Relaxed structures from a DFT study of NH2 adsorbed on Rh(111) precovered with 4.0 C per nm²

They can include metastable forms and reference structures, such as a clean host or a free molecule. Learned potentials proposed many of the starting structures, and made any amorphous part.

A slab (C4H2NRh64), relaxed in rev-vdW-DF2 with the first 32 atoms held:
71
Lattice="10.7803 0 0 -5.3901 9.336 0 0 0 22.5" pbc="T T F"
Rh 0 1.556 6
Rh 2.695 1.556 6
Rh 5.39 1.556 6
Rh 8.085 1.556 6
Rh -1.347 3.89 6
Rh 1.347 3.89 6
Rh 4.043 3.89 6
Rh 6.738 3.89 6
Rh -2.695 6.224 6
Rh 0 6.224 6
Rh 2.695 6.224 6
Rh 5.39 6.224 6
Rh -4.043 8.558 6
Rh -1.348 8.558 6
Rh 1.348 8.558 6
Rh 4.043 8.558 6
Rh 1.347 0.778 8.2
Rh 4.043 0.778 8.2
Rh 6.738 0.778 8.2
Rh 9.433 0.778 8.2
Rh 0 3.112 8.2
Rh 2.695 3.112 8.2
Rh 5.39 3.112 8.2
Rh 8.085 3.112 8.2
Rh -1.347 5.446 8.2
Rh 1.347 5.446 8.2
Rh 4.043 5.446 8.2
Rh 6.738 5.446 8.2
Rh -2.695 7.78 8.2
Rh 0 7.78 8.2
Rh 2.695 7.78 8.2
Rh 5.39 7.78 8.2
Rh 8.082 0.005 10.334
Rh -1.351 7.007 10.341
Rh -0.005 0.009 10.369
Rh 5.38 0.002 10.381
Rh 1.35 2.334 10.371
Rh 4.032 2.337 10.352
Rh 6.718 2.337 10.37
Rh 9.43 2.329 10.372
Rh -2.692 4.668 10.358
Rh -0.004 4.672 10.365
Rh 2.694 4.669 10.367
Rh 5.394 4.681 10.402
Rh -4.046 7.012 10.366
Rh 1.353 7.009 10.374
Rh 4.04 7.003 10.372
Rh -2.708 9.322 10.409
Rh 6.765 3.918 12.547
Rh 2.688 6.19 12.549
Rh 4.052 8.554 12.547
Rh 2.642 1.508 12.612
Rh 5.404 1.561 12.595
Rh 8.046 1.625 12.603
Rh 4.051 3.996 12.612
Rh -2.722 6.168 12.56
Rh 0.065 6.215 12.603
Rh 1.313 8.54 12.598
Rh -4.095 8.55 12.649
Rh -1.36 8.59 12.608
Rh 0.023 1.53 12.675
Rh -1.399 3.886 12.652
Rh 1.373 3.931 12.662
Rh 5.414 6.252 12.678
C 8.076 0.021 13.593
C 4.014 2.365 13.579
C -1.347 6.981 13.589
C -0.009 3.128 13.682
N 6.036 7.436 14.257
H -3.991 7.051 14.836
H 5.307 7.837 14.856

A slab (C4H2NRh64), relaxed in rev-vdW-DF2 with the first 32 atoms held:
71
Lattice="10.7803 0 0 -5.3901 9.336 0 0 0 22.5" pbc="T T F"
Rh 0 1.556 6
Rh 2.695 1.556 6
Rh 5.39 1.556 6
Rh 8.085 1.556 6
Rh -1.347 3.89 6
Rh 1.347 3.89 6
Rh 4.043 3.89 6
Rh 6.738 3.89 6
Rh -2.695 6.224 6
Rh 0 6.224 6
Rh 2.695 6.224 6
Rh 5.39 6.224 6
Rh -4.043 8.558 6
Rh -1.348 8.558 6
Rh 1.348 8.558 6
Rh 4.043 8.558 6
Rh 1.347 0.778 8.2
Rh 4.043 0.778 8.2
Rh 6.738 0.778 8.2
Rh 9.433 0.778 8.2
Rh 0 3.112 8.2
Rh 2.695 3.112 8.2
Rh 5.39 3.112 8.2
Rh 8.085 3.112 8.2
Rh -1.347 5.446 8.2
Rh 1.347 5.446 8.2
Rh 4.043 5.446 8.2
Rh 6.738 5.446 8.2
Rh -2.695 7.78 8.2
Rh 0 7.78 8.2
Rh 2.695 7.78 8.2
Rh 5.39 7.78 8.2
Rh 5.386 0.002 10.338
Rh 1.342 2.336 10.344
Rh 4.04 7.005 10.337
Rh 2.691 0.011 10.372
Rh -1.346 2.341 10.376
Rh 4.037 2.334 10.368
Rh 6.753 2.326 10.378
Rh -2.697 4.691 10.379
Rh -0.011 4.67 10.369
Rh 2.705 4.659 10.381
Rh 5.391 4.67 10.364
Rh -4.043 7.006 10.38
Rh -1.344 6.991 10.392
Rh 1.344 7.007 10.368
Rh -5.364 9.323 10.412
Rh 2.696 9.334 10.372
Rh 8.104 1.544 12.539
Rh 4.058 3.876 12.537
Rh 0.023 6.203 12.541
Rh -0.054 1.526 12.615
Rh 2.719 1.553 12.589
Rh 5.384 1.621 12.615
Rh -1.324 3.883 12.6
Rh 1.339 3.949 12.62
Rh 6.676 3.861 12.611
Rh 2.629 6.196 12.614
Rh 5.377 6.187 12.561
Rh -4.027 8.54 12.616
Rh -1.36 8.545 12.555
Rh 1.378 8.54 12.597
Rh 4.03 8.615 12.62
Rh -2.722 6.289 12.825
C 5.396 0.006 13.604
C 1.345 2.331 13.612
C 4.028 6.992 13.611
C 8.076 4.534 13.663
N -3.423 7.576 14.304
H 6.614 7.177 14.887
H -2.716 8.024 14.895

A slab (C4H2NRh64), relaxed in rev-vdW-DF2 with the first 32 atoms held:
71
Lattice="10.7803 0 0 -5.3901 9.336 0 0 0 22.5" pbc="T T F"
Rh 0 1.556 6
Rh 2.695 1.556 6
Rh 5.39 1.556 6
Rh 8.085 1.556 6
Rh -1.347 3.89 6
Rh 1.347 3.89 6
Rh 4.043 3.89 6
Rh 6.738 3.89 6
Rh -2.695 6.224 6
Rh 0 6.224 6
Rh 2.695 6.224 6
Rh 5.39 6.224 6
Rh -4.043 8.558 6
Rh -1.348 8.558 6
Rh 1.348 8.558 6
Rh 4.043 8.558 6
Rh 1.347 0.778 8.2
Rh 4.043 0.778 8.2
Rh 6.738 0.778 8.2
Rh 9.433 0.778 8.2
Rh 0 3.112 8.2
Rh 2.695 3.112 8.2
Rh 5.39 3.112 8.2
Rh 8.085 3.112 8.2
Rh -1.347 5.446 8.2
Rh 1.347 5.446 8.2
Rh 4.043 5.446 8.2
Rh 6.738 5.446 8.2
Rh -2.695 7.78 8.2
Rh 0 7.78 8.2
Rh 2.695 7.78 8.2
Rh 5.39 7.78 8.2
Rh 1.34 2.333 10.345
Rh 6.736 2.336 10.348
Rh 6.73 7.009 10.335
Rh 0 0.002 10.377
Rh 5.392 0.004 10.362
Rh 8.08 0.009 10.371
Rh 4.04 2.34 10.376
Rh -1.35 2.359 10.414
Rh -0.005 4.669 10.361
Rh 2.704 4.669 10.359
Rh 5.393 4.664 10.368
Rh 8.08 4.663 10.371
Rh -1.351 7.011 10.37
Rh 1.33 7 10.398
Rh 4.039 7.016 10.37
Rh -2.702 9.333 10.375
Rh 4.034 3.924 12.524
Rh -2.675 6.225 12.547
Rh -1.311 8.576 12.544
Rh -0.055 1.526 12.625
Rh 2.745 1.515 12.607
Rh 5.339 1.516 12.608
Rh 8.119 1.56 12.605
Rh -1.326 3.939 12.622
Rh 1.38 3.941 12.56
Rh 6.722 3.931 12.598
Rh 5.338 6.183 12.602
Rh -4.053 8.6 12.602
Rh -0.047 6.188 12.674
Rh 2.699 6.164 12.668
Rh 1.279 8.537 12.655
Rh 4.042 8.594 12.668
C 6.73 2.347 13.607
C 1.363 2.35 13.588
C 6.724 6.99 13.591
C 2.664 7.774 13.674
N -0.73 5.047 14.25
H -0.004 4.613 14.83
H -1.457 5.455 14.846
